Relaxed structures from a DFT study of interstitial C near the interface of SiO2 on 4H-SiC(11-20)

They can include metastable forms and reference structures, such as a clean host or a free molecule. Learned potentials proposed many of the starting structures, and made any amorphous part.

A periodic cell (C81H4O57Si106, charge +1, net moment 1 μB), relaxed in HSE06:
248
Lattice="10.6618 0 0 0 10.0772 0 0.455 0.5969 26.1351" pbc="T T T"
C 8.094 2.109 0.542
Si 2.798 0.146 0.63
C 2.824 2.07 0.583
C 6.405 9.517 0.634
Si 8.107 0.207 0.739
Si 4.565 5.186 0.743
C 4.547 7.071 0.687
Si 6.336 7.616 0.68
Si 1.018 2.624 0.761
Si 6.321 2.721 0.781
C 0.926 4.521 0.782
C 6.326 4.59 0.835
Si 9.915 5.345 0.798
C 10.05 7.214 0.765
C 1.079 9.507 0.764
Si 1.176 7.662 0.902
Si 9.012 2.718 2.139
Si 5.44 0.137 2.173
Si 0.12 0.161 2.228
Si 3.689 2.655 2.185
C 7.266 7.098 2.234
Si 9.041 7.761 2.246
C 3.667 9.606 2.206
C 9.009 9.647 2.243
C 0.111 2.043 2.255
C 5.451 2.024 2.264
C 3.675 4.538 2.253
C 9.018 4.608 2.276
Si 1.904 5.148 2.289
Si 7.243 5.214 2.317
Si 3.712 7.703 2.264
C 1.98 7.017 2.381
Si 2.79 0.153 3.749
C 2.782 2.044 3.739
C 8.122 2.073 3.719
C 6.348 9.602 3.733
Si 8.117 0.182 3.761
Si 1.002 2.665 3.784
Si 6.34 2.668 3.78
C 1.006 4.545 3.815
C 6.338 4.557 3.817
Si 4.569 5.185 3.785
Si 9.902 5.198 3.804
C 4.605 7.084 3.787
C 9.908 7.098 3.789
Si 1.027 7.704 3.82
Si 6.37 7.718 3.768
C 1.019 9.593 3.766
Si 0.121 0.15 5.298
Si 5.452 0.15 5.28
C 0.114 2.039 5.314
C 5.449 2.042 5.312
Si 3.673 2.665 5.284
Si 9.004 2.675 5.28
C 3.675 4.555 5.318
C 9.005 4.561 5.325
Si 1.903 5.184 5.325
Si 7.232 5.191 5.33
C 1.914 7.079 5.341
C 7.243 7.086 5.312
Si 3.689 7.706 5.309
Si 9.012 7.716 5.308
C 3.678 9.595 5.295
C 9.003 9.606 5.299
C 2.781 2.04 6.827
C 8.11 2.045 6.824
Si 1.004 2.664 6.84
Si 6.335 2.666 6.841
Si 4.567 5.185 6.845
Si 9.897 5.188 6.842
C 9.902 7.083 6.842
Si 1.015 7.706 6.845
Si 6.344 7.708 6.835
C 1.009 9.593 6.84
C 6.338 9.595 6.829
Si 2.786 10.224 6.829
Si 8.113 10.23 6.826
C 1.008 4.551 6.854
C 6.338 4.555 6.859
C 4.572 7.08 6.85
C 5.442 2.04 8.382
C 10.771 2.038 8.381
Si 3.667 2.662 8.359
Si 8.996 2.665 8.359
C 3.675 4.551 8.383
C 9.003 4.552 8.371
Si 1.901 5.179 8.372
Si 7.229 5.186 8.378
C 1.906 7.073 8.371
C 7.23 7.081 8.376
Si 3.678 7.701 8.376
Si 9.004 7.706 8.359
C 3.672 9.589 8.378
C 9.001 9.594 8.367
Si 5.446 10.225 8.363
Si 10.777 10.224 8.366
C 2.775 2.034 9.896
C 8.098 2.037 9.9
Si 0.998 2.655 9.911
Si 6.327 2.664 9.913
C 1.009 4.543 9.906
C 6.339 4.551 9.917
Si 4.568 5.181 9.911
Si 9.896 5.178 9.886
C 4.564 7.075 9.924
C 9.899 7.074 9.89
Si 1.012 7.7 9.872
Si 6.333 7.707 9.896
C 1.007 9.587 9.91
C 6.33 9.595 9.908
Si 2.784 10.217 9.911
Si 8.106 10.224 9.89
Si 3.659 2.655 11.421
Si 8.981 2.655 11.425
C 9.004 4.54 11.413
Si 1.911 5.165 11.421
Si 7.232 5.183 11.434
C 1.91 7.067 11.4
C 7.227 7.079 11.427
Si 8.986 7.706 11.392
C 8.996 9.589 11.427
Si 5.445 10.233 11.443
Si 10.77 10.22 11.431
C 5.434 2.048 11.469
C 10.747 2.022 11.458
C 3.685 4.551 11.458
Si 3.685 7.695 11.458
C 3.678 9.576 11.469
Si 0.912 7.723 12.808
C 2.724 1.992 12.902
C 1.026 4.504 12.943
Si 9.911 5.174 12.911
C 9.871 7.06 12.909
C 8.075 2.026 12.974
Si 0.986 2.644 12.98
Si 6.327 2.685 13.008
C 6.369 4.572 13.002
Si 4.588 5.155 13.002
C 4.607 7.056 13.006
Si 6.387 7.729 12.961
C 1.001 9.576 12.998
C 6.327 9.615 12.975
Si 2.782 10.195 12.998
Si 8.106 10.205 12.964
C 1.811 6.893 14.2
Si 3.578 2.558 14.412
Si 8.962 2.724 14.416
C 9.025 4.6 14.447
Si 1.966 5.053 14.445
C 9.035 9.525 14.448
C 5.373 2.046 14.548
C 10.7 2.05 14.52
Si 7.282 5.299 14.482
C 7.297 7.163 14.503
Si 9.054 7.673 14.474
Si 10.705 10.249 14.477
C 3.733 4.455 14.553
Si 4.063 7.75 14.612
C 3.775 9.597 14.572
Si 5.536 10.25 14.561
C 2.307 7.601 15.159
H 8.538 9.894 15.352
H 2.871 2.138 15.628
O 0.991 5.029 15.736
O 5.491 2.682 15.843
O 6.413 5.007 15.828
O 9.781 6.912 15.774
O 6.332 9.533 15.808
O 8.479 2.326 15.948
O 0.351 2.464 15.894
Si 10.042 5.294 15.858
O 4.944 7.347 15.915
O 0.647 9.807 15.926
O 3.27 9.883 15.922
Si 4.987 4.256 15.982
Si 6.485 7.902 16.029
Si 1.953 8.976 16.294
Si 9.727 2.797 16.905
O 9.648 4.42 17.169
O 4.344 4.598 17.398
O 7.161 7.611 17.462
O 1.71 8.116 17.597
O 9.776 2.065 18.309
Si 4.534 4.334 18.979
Si 7.29 8.207 18.983
O 8.714 8.984 19.058
Si 1.783 8.018 19.205
O 5.936 9.082 19.188
O 4.048 2.853 19.298
O 6.086 4.453 19.373
O 3.377 8.101 19.444
O 0.728 9.147 19.663
O 3.819 10.496 19.69
O 3.665 5.374 19.813
Si 9.348 2.222 19.868
O 1.384 6.622 19.914
O 7.795 2.591 19.985
Si 4.524 9.098 19.975
O 1.757 2.069 20.247
O 7.309 7.14 20.178
Si 9.863 9.362 20.157
Si 3.345 1.81 20.28
O 9.643 0.816 20.564
O 10.218 3.327 20.648
Si 6.889 3.764 20.602
Si 2.469 5.788 20.806
Si 1.011 3.063 21.288
O 7.775 4.894 21.314
O 1.759 4.486 21.413
O 9.699 8.511 21.492
O 4.74 8.729 21.525
Si 7.231 6.375 21.603
O 5.875 3.229 21.712
O 3.732 1.875 21.838
O 3.088 6.676 22.011
O 5.702 6.378 22.141
Si 4.48 7.401 22.42
Si 5.039 2.268 22.682
O 0.993 2.368 22.755
O 8.145 6.989 22.776
Si 8.966 8.367 22.907
O 5.899 0.968 23.031
O 7.934 9.553 23.221
Si 7.175 0.68 23.975
O 8.092 2.017 23.966
O 4.584 2.994 24.034
O 4.45 7.86 23.958
O 10.128 8.272 24.024
O 10.036 3.781 24.079
Si 0.856 3.148 24.163
O 2.228 4.019 24.352
O 7.587 4.549 24.466
Si 8.647 3.301 24.778
Si 3.643 3.681 25.133
Si 3.964 8.335 25.409
O 6.467 10.499 25.433
Si 7.76 5.784 25.53
O 7.436 7.403 25.49
Si 10.3 8.978 25.451
O 3.87 9.972 25.5
O 0.769 2.442 25.624
O 4.298 5.109 25.564
O 0.966 9.945 25.561
O 9.145 10.107 25.563
O 9.367 5.645 25.704
O 2.473 7.734 25.72
H 6.003 2.889 25.751
H 1.903 5.521 26.048

A periodic cell (C81H4O57Si106), relaxed in HSE06:
248
Lattice="10.6618 0 0 0 10.0772 0 0.455 0.5969 26.1351" pbc="T T T"
C 8.107 2.111 0.542
Si 2.803 0.145 0.628
C 2.83 2.07 0.59
C 6.417 9.517 0.621
Si 8.119 0.207 0.73
Si 4.574 5.184 0.737
C 4.552 7.071 0.671
Si 6.344 7.618 0.677
Si 1.027 2.629 0.769
Si 6.334 2.723 0.784
C 0.938 4.526 0.789
C 6.338 4.593 0.838
Si 9.925 5.348 0.803
C 10.052 7.217 0.757
C 1.08 9.508 0.756
Si 1.175 7.666 0.906
Si 9.025 2.725 2.147
Si 5.452 0.144 2.167
Si 0.13 0.167 2.229
Si 3.701 2.662 2.19
C 7.275 7.105 2.232
Si 9.05 7.768 2.245
C 3.677 9.612 2.2
C 9.018 9.655 2.24
C 5.464 2.032 2.267
C 0.124 2.051 2.264
C 3.688 4.546 2.252
C 9.032 4.616 2.283
Si 1.916 5.156 2.297
Si 7.255 5.221 2.323
Si 3.723 7.708 2.258
C 1.989 7.027 2.384
C 2.798 2.055 3.743
C 8.138 2.086 3.726
C 6.362 9.613 3.729
Si 2.805 0.164 3.75
Si 8.132 0.193 3.764
Si 1.017 2.676 3.796
Si 6.356 2.679 3.788
C 1.022 4.558 3.826
C 6.354 4.569 3.824
Si 4.584 5.196 3.788
Si 9.917 5.211 3.815
C 4.619 7.096 3.781
C 9.922 7.112 3.791
Si 1.042 7.716 3.83
Si 6.385 7.729 3.771
C 1.033 9.606 3.766
Si 0.139 0.166 5.307
Si 5.47 0.165 5.285
C 0.133 2.057 5.326
C 5.468 2.058 5.318
Si 3.691 2.681 5.292
Si 9.023 2.692 5.294
C 3.694 4.571 5.322
C 9.026 4.579 5.338
Si 1.921 5.201 5.342
Si 7.25 5.207 5.341
C 7.262 7.103 5.314
Si 3.707 7.722 5.31
Si 9.031 7.732 5.32
C 3.695 9.611 5.292
C 9.02 9.623 5.301
C 1.931 7.096 5.352
Si 2.806 0.167 6.832
Si 8.134 0.173 6.837
C 2.802 2.061 6.831
C 8.133 2.067 6.836
C 4.595 7.1 6.842
Si 6.368 7.727 6.844
C 1.029 9.615 6.845
C 6.359 9.616 6.828
Si 1.025 2.685 6.861
Si 6.356 2.687 6.854
C 1.031 4.574 6.874
C 6.362 4.576 6.871
Si 4.588 5.205 6.855
Si 9.92 5.21 6.865
C 9.924 7.106 6.854
Si 1.038 7.727 6.869
C 5.466 2.064 8.39
C 10.796 2.066 8.402
Si 3.689 2.686 8.37
Si 9.022 2.692 8.38
C 3.7 4.575 8.39
C 9.031 4.58 8.397
Si 1.926 5.207 8.404
Si 7.257 5.21 8.398
C 1.93 7.103 8.399
C 7.261 7.105 8.38
Si 3.705 7.725 8.372
Si 9.035 7.731 8.385
C 3.694 9.614 8.369
C 9.023 9.62 8.372
Si 5.469 10.247 8.369
Si 10.799 10.25 8.381
C 2.795 2.06 9.896
C 8.129 2.069 9.916
Si 1.022 2.691 9.944
Si 6.354 2.69 9.931
C 1.04 4.579 9.943
C 6.372 4.579 9.936
Si 4.596 5.206 9.924
Si 9.928 5.213 9.927
C 4.603 7.099 9.895
C 9.934 7.107 9.917
Si 1.042 7.732 9.928
Si 6.376 7.73 9.911
C 1.023 9.623 9.918
C 6.356 9.62 9.907
Si 2.799 10.245 9.905
Si 8.132 10.25 9.903
Si 3.678 2.684 11.424
C 7.291 7.109 11.442
Si 3.714 7.716 11.42
C 3.688 9.606 11.438
C 9.017 9.626 11.434
Si 5.45 10.256 11.438
C 5.452 2.071 11.47
C 10.781 2.084 11.505
Si 9.013 2.701 11.451
C 3.709 4.566 11.458
C 9.049 4.588 11.465
Si 1.941 5.212 11.476
Si 7.271 5.213 11.466
C 1.941 7.104 11.456
Si 9.061 7.737 11.453
Si 10.791 10.261 11.453
C 2.745 2.038 12.9
C 4.658 7.041 12.891
Si 8.083 10.254 12.946
C 8.088 2.064 12.97
Si 6.338 2.7 13.022
C 6.397 4.583 13.023
Si 4.614 5.165 12.999
Si 9.961 5.23 12.992
C 9.965 7.114 13
Si 1.086 7.741 13.006
Si 6.392 7.745 12.951
C 1.013 9.615 12.977
C 6.314 9.636 12.966
Si 2.775 10.236 12.966
Si 1.03 2.727 13.053
C 1.094 4.627 13.051
Si 3.582 2.603 14.419
Si 8.986 2.709 14.43
Si 3.865 7.688 14.386
C 8.983 9.618 14.414
C 5.369 2.052 14.546
C 9.052 4.59 14.51
Si 7.302 5.308 14.511
C 2.077 7.209 14.542
C 7.264 7.173 14.511
Si 9.016 7.781 14.483
C 3.727 9.534 14.457
Si 5.456 10.235 14.548
Si 10.707 10.219 14.457
C 10.737 2.024 14.563
C 3.745 4.505 14.577
Si 2.014 5.32 14.598
H 8.505 9.98 15.329
H 2.893 2.099 15.622
O 4.758 7.286 15.726
O 5.501 2.699 15.839
O 1.015 4.976 15.835
O 0.581 9.473 15.803
O 3.085 9.519 15.77
O 6.201 9.491 15.809
O 8.471 2.247 15.937
O 6.438 5.023 15.868
O 0.355 2.337 15.972
Si 5.001 4.28 15.983
Si 10.062 5.132 16.007
Si 6.285 7.852 15.981
Si 1.825 8.452 15.953
C 9.652 6.981 16.139
Si 9.703 2.618 16.949
O 9.651 7.571 17.192
O 9.665 4.214 17.284
O 4.356 4.58 17.417
O 1.735 7.693 17.357
O 6.88 7.555 17.46
O 9.67 1.863 18.34
Si 4.534 4.263 18.983
Si 1.674 7.82 18.964
Si 7.098 8.18 18.957
O 8.48 9.009 19.104
O 5.768 9.077 19.179
O 4.06 2.768 19.279
O 3.241 8.023 19.324
O 6.09 4.362 19.378
O 0.555 8.927 19.353
O 3.608 10.419 19.665
O 1.335 6.476 19.809
Si 9.309 2.083 19.906
O 3.658 5.267 19.864
Si 4.338 9.034 19.913
O 7.766 2.483 20.092
O 7.15 7.099 20.148
Si 9.784 9.237 20.052
O 1.726 2.085 20.243
Si 3.298 1.768 20.261
O 9.695 0.682 20.572
Si 6.88 3.711 20.632
O 10.156 3.225 20.665
Si 2.411 5.726 20.773
Si 0.959 3.03 21.299
O 7.731 4.886 21.32
O 1.67 4.465 21.437
O 9.717 8.396 21.421
O 4.574 8.677 21.469
Si 7.148 6.362 21.585
O 3.73 1.813 21.813
O 5.846 3.228 21.752
O 2.997 6.63 21.988
O 5.627 6.358 22.154
Si 4.383 7.366 22.393
Si 5.019 2.22 22.677
O 8.071 7.014 22.739
O 0.984 2.336 22.773
Si 8.971 8.347 22.842
O 5.906 0.934 23.017
O 7.989 9.581 23.164
O 4.383 7.852 23.929
Si 7.196 0.667 23.95
O 8.087 2.023 23.963
O 4.553 2.924 24.041
O 10.114 8.261 23.993
O 10.042 3.778 24.081
Si 0.86 3.139 24.168
O 2.232 4.012 24.355
O 7.597 4.554 24.468
Si 8.651 3.301 24.777
Si 3.647 3.663 25.134
Si 3.956 8.333 25.395
Si 10.301 8.968 25.425
O 6.484 10.475 25.409
Si 7.772 5.786 25.533
O 7.449 7.404 25.489
O 3.871 9.97 25.495
O 0.773 2.446 25.635
O 4.32 5.087 25.557
O 0.967 9.941 25.55
O 9.152 10.105 25.55
O 9.378 5.643 25.708
O 2.47 7.732 25.727
H 6.018 2.886 25.753
H 1.915 5.524 26.054

A periodic cell (C81H4O57Si106), relaxed in HSE06:
248
Lattice="10.6618 0 0 0 10.0772 0 0.455 0.5969 26.1351" pbc="T T T"
C 8.096 2.112 0.545
Si 2.797 0.149 0.635
C 2.822 2.074 0.589
C 6.408 9.518 0.631
Si 8.109 0.209 0.74
Si 4.565 5.187 0.742
C 4.543 7.074 0.672
Si 6.334 7.618 0.68
Si 1.017 2.629 0.767
Si 6.322 2.724 0.785
C 0.926 4.526 0.79
C 6.327 4.593 0.84
Si 9.915 5.349 0.806
C 10.048 7.218 0.766
C 1.077 9.511 0.768
Si 1.173 7.666 0.908
Si 9.012 2.723 2.148
Si 5.44 0.141 2.175
Si 0.12 0.164 2.236
Si 3.689 2.66 2.192
C 7.264 7.102 2.235
C 3.667 9.61 2.207
C 9.009 9.652 2.246
C 0.112 2.048 2.26
C 5.452 2.029 2.267
C 3.676 4.544 2.254
C 9.019 4.613 2.282
Si 1.904 5.153 2.299
Si 7.242 5.218 2.325
Si 3.712 7.706 2.263
Si 9.04 7.765 2.251
C 1.979 7.022 2.388
C 2.783 2.049 3.743
C 8.123 2.078 3.724
C 6.347 9.607 3.734
Si 2.791 0.157 3.757
Si 8.117 0.186 3.768
Si 1.002 2.67 3.794
Si 6.34 2.672 3.788
C 1.007 4.551 3.824
C 6.339 4.562 3.822
Si 4.568 5.19 3.792
Si 9.902 5.204 3.815
C 4.604 7.089 3.787
C 9.908 7.104 3.793
Si 1.027 7.709 3.835
Si 6.37 7.723 3.775
C 1.019 9.599 3.772
Si 0.122 0.155 5.311
Si 5.452 0.154 5.289
C 0.116 2.046 5.321
C 5.45 2.047 5.316
Si 3.673 2.67 5.294
Si 9.005 2.681 5.291
C 3.676 4.561 5.323
C 9.007 4.567 5.332
Si 1.904 5.191 5.342
Si 7.232 5.196 5.341
C 7.242 7.092 5.316
Si 3.688 7.711 5.321
Si 9.012 7.722 5.319
C 3.678 9.6 5.299
C 9.003 9.612 5.303
C 1.912 7.086 5.358
Si 8.113 0.158 6.837
C 2.782 2.046 6.832
C 8.111 2.051 6.83
C 9.901 7.091 6.849
Si 6.343 7.712 6.846
C 1.009 9.6 6.849
C 6.338 9.601 6.832
Si 2.786 10.229 6.842
Si 1.006 2.672 6.855
Si 6.335 2.671 6.852
C 1.011 4.561 6.868
C 6.34 4.56 6.865
Si 4.567 5.191 6.859
Si 9.899 5.195 6.857
C 4.57 7.085 6.858
Si 1.015 7.713 6.876
C 5.443 2.044 8.386
C 10.775 2.05 8.391
Si 3.668 2.667 8.373
Si 8.998 2.673 8.373
C 3.676 4.556 8.39
C 9.006 4.56 8.38
Si 1.904 5.192 8.398
Si 7.23 5.19 8.392
C 1.902 7.086 8.41
C 7.228 7.086 8.381
Si 3.675 7.706 8.396
Si 9.006 7.713 8.375
C 3.67 9.595 8.383
C 9 9.602 8.371
Si 5.443 10.228 8.374
Si 10.778 10.232 8.384
C 2.777 2.037 9.902
C 8.099 2.043 9.904
Si 1.004 2.678 9.928
Si 6.327 2.665 9.926
C 1.021 4.567 9.929
C 6.341 4.552 9.923
Si 4.567 5.183 9.929
Si 9.904 5.189 9.902
C 4.549 7.075 9.935
C 9.903 7.084 9.896
Si 1.014 7.712 9.943
Si 6.322 7.706 9.909
C 1.003 9.601 9.923
C 6.325 9.596 9.91
Si 2.782 10.217 9.927
Si 8.101 10.229 9.901
Si 3.657 2.652 11.436
Si 8.987 2.669 11.433
C 9.016 4.549 11.421
Si 7.242 5.182 11.444
C 7.232 7.076 11.415
Si 8.981 7.711 11.396
C 8.991 9.6 11.426
Si 10.761 10.26 11.438
C 5.435 2.041 11.473
C 10.753 2.063 11.462
C 3.685 4.545 11.465
Si 1.917 5.2 11.469
C 1.883 7.1 11.521
Si 3.681 7.682 11.505
C 3.674 9.567 11.471
Si 5.437 10.223 11.455
C 2.729 1.975 12.908
Si 9.928 5.196 12.924
C 9.831 7.067 12.901
C 8.086 2.021 12.97
Si 1.003 2.679 13.001
Si 6.337 2.658 13.019
C 6.39 4.546 13.003
C 1.056 4.554 12.984
Si 4.607 5.119 13.012
C 4.664 7.01 12.984
Si 6.396 7.71 12.957
Si 0.843 7.794 12.962
C 6.322 9.595 12.974
C 0.959 9.664 12.987
Si 2.768 10.166 13.007
Si 8.098 10.199 12.97
Si 3.612 2.483 14.417
Si 8.959 2.746 14.41
C 9.036 4.61 14.446
C 10.693 2.101 14.522
Si 2.068 5.077 14.49
Si 7.295 5.289 14.483
C 7.295 7.151 14.504
Si 9.05 7.668 14.483
C 3.761 9.472 14.544
C 9.024 9.528 14.455
Si 10.671 10.313 14.5
C 5.406 1.975 14.55
C 3.787 4.337 14.559
C 2.47 6.826 14.638
Si 4.059 7.623 14.623
Si 5.503 10.185 14.57
C 1.466 7.718 14.677
H 8.507 9.886 15.352
H 2.922 1.993 15.624
O 1.005 5.03 15.729
O 6.446 4.944 15.828
O 9.734 6.903 15.805
O 6.328 9.502 15.82
O 8.472 2.343 15.941
O 0.339 2.523 15.89
O 5.524 2.6 15.854
Si 10.068 5.3 15.854
O 4.963 7.301 15.945
O 3.16 9.602 15.875
Si 5.026 4.179 15.969
Si 6.482 7.872 16.027
O 0.564 9.983 16.008
Si 1.706 8.862 16.078
Si 9.714 2.825 16.897
O 9.648 4.443 17.176
O 4.388 4.532 17.392
O 1.601 7.942 17.39
O 7.179 7.572 17.455
O 9.732 2.09 18.305
Si 4.568 4.314 18.971
Si 1.749 7.94 18.991
Si 7.27 8.185 18.96
O 8.678 8.983 19.062
O 5.911 9.053 19.142
O 3.338 8.106 19.243
O 4.032 2.865 19.345
O 6.122 4.395 19.375
O 0.701 9.062 19.507
O 3.803 10.491 19.632
O 3.738 5.4 19.795
O 1.408 6.567 19.793
Si 9.357 2.202 19.871
Si 4.468 9.067 19.864
O 7.804 2.539 20.083
Si 9.885 9.331 20.099
O 7.287 7.127 20.169
Si 3.337 1.778 20.275
O 1.748 2.027 20.257
O 9.717 0.788 20.524
Si 6.892 3.737 20.637
O 10.22 3.316 20.653
Si 2.484 5.78 20.729
Si 1.02 3.056 21.271
O 1.79 4.469 21.346
O 7.75 4.891 21.347
O 4.651 8.699 21.426
O 9.754 8.508 21.466
Si 7.213 6.382 21.6
O 5.849 3.23 21.737
O 3.734 1.806 21.836
O 3.053 6.668 21.962
O 5.689 6.407 22.154
Si 4.435 7.409 22.376
Si 5.026 2.234 22.683
O 8.15 7.013 22.75
O 1.006 2.392 22.755
Si 8.996 8.377 22.87
O 5.912 0.95 23.028
O 7.974 9.575 23.193
O 4.394 7.894 23.913
Si 7.194 0.676 23.967
O 8.095 2.025 23.968
O 4.558 2.95 24.04
O 10.136 8.277 24.014
O 10.037 3.789 24.082
Si 0.86 3.164 24.164
O 2.231 4.037 24.358
O 7.589 4.555 24.471
Si 8.649 3.307 24.783
Si 3.643 3.675 25.135
Si 3.954 8.343 25.39
Si 10.3 8.979 25.447
O 6.478 10.488 25.422
Si 7.761 5.788 25.536
O 7.437 7.406 25.489
O 3.866 9.979 25.499
O 0.773 2.453 25.622
O 4.313 5.099 25.559
O 0.962 9.952 25.564
O 9.144 10.108 25.561
O 9.368 5.648 25.71
O 2.467 7.74 25.723
H 6.007 2.891 25.752
H 1.904 5.527 26.056

A periodic cell (C81H4O57Si106, charge -1, net moment 1 μB), relaxed in HSE06:
248
Lattice="10.6618 0 0 0 10.0772 0 0.455 0.5969 26.1351" pbc="T T T"
C 8.107 2.113 0.542
Si 2.805 0.15 0.624
C 2.836 2.072 0.587
C 6.421 9.52 0.635
Si 8.122 0.212 0.733
Si 4.578 5.184 0.723
C 4.556 7.074 0.671
Si 6.348 7.621 0.678
Si 1.033 2.638 0.766
Si 6.337 2.73 0.777
C 0.944 4.536 0.789
C 6.345 4.599 0.831
Si 9.93 5.356 0.796
C 10.055 7.223 0.753
C 1.08 9.515 0.753
Si 1.177 7.674 0.899
Si 9.029 2.736 2.143
Si 0.134 0.181 2.226
Si 5.456 0.155 2.171
Si 3.704 2.672 2.184
C 3.692 4.557 2.246
C 7.28 7.115 2.234
Si 9.055 7.78 2.241
C 3.68 9.623 2.199
C 9.024 9.667 2.244
C 5.468 2.044 2.266
C 0.129 2.066 2.267
C 9.036 4.628 2.279
Si 1.92 5.17 2.294
Si 7.259 5.233 2.316
Si 3.727 7.719 2.253
C 1.992 7.041 2.382
Si 2.809 0.182 3.747
C 2.802 2.074 3.742
C 8.142 2.104 3.728
C 6.366 9.631 3.731
Si 8.136 0.211 3.766
Si 1.021 2.695 3.796
Si 6.359 2.697 3.785
C 1.027 4.577 3.826
C 6.358 4.587 3.819
Si 4.587 5.214 3.782
Si 9.921 5.229 3.811
C 4.622 7.114 3.778
C 9.926 7.13 3.787
Si 1.046 7.735 3.828
Si 6.389 7.747 3.768
C 1.036 9.625 3.766
Si 0.144 0.191 5.309
Si 5.474 0.19 5.284
C 0.138 2.082 5.33
C 5.473 2.082 5.317
Si 3.694 2.705 5.29
Si 9.027 2.716 5.297
C 3.698 4.596 5.318
C 9.03 4.603 5.335
Si 1.925 5.226 5.344
Si 7.254 5.231 5.337
C 7.266 7.127 5.309
Si 3.711 7.746 5.306
Si 9.036 7.757 5.315
C 3.699 9.635 5.287
C 9.025 9.648 5.303
C 1.934 7.122 5.351
Si 2.811 0.198 6.828
Si 8.14 0.204 6.842
C 2.806 2.092 6.83
C 8.138 2.098 6.843
C 4.599 7.13 6.836
C 9.928 7.137 6.846
Si 6.372 7.758 6.838
C 1.033 9.646 6.848
C 6.365 9.646 6.826
Si 1.029 2.716 6.866
Si 6.361 2.717 6.854
C 1.036 4.605 6.879
C 6.365 4.606 6.865
Si 4.591 5.236 6.852
Si 9.923 5.24 6.863
Si 1.042 7.757 6.87
Si 5.476 0.206 8.368
Si 10.805 0.21 8.39
C 5.473 2.101 8.39
C 10.803 2.104 8.41
Si 3.695 2.723 8.371
Si 9.027 2.728 8.394
C 3.703 4.611 8.387
C 9.035 4.616 8.392
Si 1.929 5.244 8.415
Si 7.26 5.247 8.393
C 1.934 7.14 8.398
C 7.266 7.141 8.368
Si 3.709 7.761 8.367
Si 9.039 7.769 8.375
C 3.7 9.65 8.358
C 9.029 9.659 8.378
C 2.804 2.103 9.896
C 8.137 2.114 9.937
Si 6.362 2.735 9.935
C 6.374 4.623 9.928
Si 4.596 5.249 9.923
Si 9.93 5.254 9.924
C 4.607 7.141 9.884
C 9.936 7.151 9.895
Si 1.046 7.772 9.932
Si 6.381 7.771 9.9
C 1.031 9.666 9.925
C 6.366 9.662 9.9
Si 2.808 10.288 9.895
Si 8.14 10.298 9.918
Si 1.029 2.735 9.959
C 1.043 4.624 9.961
Si 3.688 2.733 11.428
C 7.297 7.158 11.421
Si 3.715 7.764 11.408
Si 9.067 7.798 11.427
C 3.702 9.655 11.41
Si 5.467 10.308 11.432
C 5.469 2.12 11.472
C 10.795 2.134 11.518
Si 9.025 2.743 11.489
C 3.703 4.613 11.453
C 9.053 4.626 11.453
Si 1.939 5.261 11.514
Si 7.277 5.26 11.459
C 1.945 7.153 11.459
C 9.027 9.688 11.45
Si 10.805 10.31 11.474
C 2.755 2.093 12.899
C 4.655 7.094 12.869
C 9.984 7.175 12.916
Si 6.385 7.81 12.92
Si 2.792 10.292 12.933
Si 6.361 2.743 13.035
C 6.381 4.622 12.989
Si 4.614 5.214 12.989
Si 9.971 5.312 12.959
Si 1.096 7.799 13.02
C 1.027 9.674 12.999
C 6.343 9.7 12.952
Si 8.126 10.279 13.014
C 8.139 2.142 13.066
Si 1.037 2.776 13.081
C 1.094 4.682 13.121
Si 3.598 2.665 14.417
Si 3.864 7.748 14.368
C 3.756 9.6 14.384
C 5.379 2.098 14.543
Si 9.042 2.909 14.533
C 9.018 4.865 14.51
Si 7.227 5.393 14.468
C 7.216 7.234 14.456
Si 9.028 7.607 14.473
C 9.019 9.521 14.477
Si 10.707 10.242 14.508
Si 5.474 10.284 14.529
C 10.747 2.08 14.602
C 3.78 4.56 14.565
C 2.079 7.284 14.566
Si 2.061 5.387 14.694
C 9.563 5.984 15.424
H 8.534 9.892 15.387
H 2.909 2.191 15.627
O 3.06 9.721 15.637
O 4.751 7.364 15.712
O 5.536 2.737 15.832
O 6.208 9.544 15.799
O 6.422 5.082 15.851
O 0.562 9.499 15.866
O 0.461 2.38 15.981
Si 5.007 4.309 15.994
Si 6.292 7.899 15.95
Si 1.897 8.59 15.987
O 8.575 2.506 16.056
O 1.387 5.019 16.117
Si 10.66 5.557 16.833
Si 9.882 2.728 17.027
O 4.359 4.552 17.435
O 6.956 7.537 17.384
O 2.152 8.037 17.425
O 10.032 4.237 17.55
O 10.862 6.736 17.852
O 9.756 1.836 18.341
Si 1.387 7.537 18.842
Si 7.013 8.083 18.934
Si 4.495 4.177 19
O 5.564 8.778 19.097
O 8.37 8.962 19.077
O 4.058 2.651 19.233
O 0.433 8.807 19.322
O 6.053 4.304 19.396
O 2.975 7.781 19.573
O 3.554 10.271 19.61
Si 9.342 2.036 19.896
O 3.607 5.141 19.901
Si 4.138 8.809 19.892
O 7.799 2.475 20.037
O 1.205 6.314 19.994
Si 9.703 9.163 20.015
O 7.153 7.018 20.141
Si 3.297 1.629 20.208
O 1.73 1.987 20.256
O 9.626 0.609 20.547
Si 6.888 3.661 20.619
O 10.183 3.133 20.728
Si 2.39 5.663 20.844
Si 0.999 2.937 21.334
O 7.73 4.83 21.332
O 9.618 8.352 21.407
O 1.739 4.339 21.538
O 4.53 8.59 21.461
Si 7.148 6.308 21.591
O 5.876 3.142 21.746
O 3.758 1.701 21.758
O 3.021 6.486 22.106
O 5.638 6.305 22.179
Si 4.378 7.299 22.41
Si 5.004 2.158 22.648
O 1.002 2.234 22.819
O 8.053 6.959 22.773
Si 8.938 8.307 22.846
O 5.881 0.883 23.048
O 7.962 9.536 23.207
O 4.416 7.834 23.943
Si 7.181 0.642 23.962
O 8.07 2.001 23.969
O 4.519 2.895 24
O 10.102 8.254 23.989
O 10.044 3.744 24.072
Si 0.861 3.099 24.169
O 2.216 3.996 24.378
O 7.602 4.542 24.47
Si 8.649 3.282 24.764
Si 3.65 3.649 25.111
Si 3.965 8.332 25.387
Si 10.3 8.969 25.412
O 6.478 10.479 25.432
O 4.332 5.07 25.547
Si 7.781 5.785 25.52
O 7.46 7.407 25.497
O 0.969 9.94 25.545
O 3.871 9.97 25.495
O 9.156 10.107 25.558
O 0.762 2.44 25.657
H 6.015 2.892 25.748
O 9.389 5.643 25.698
O 2.476 7.735 25.728
H 1.921 5.529 26.051
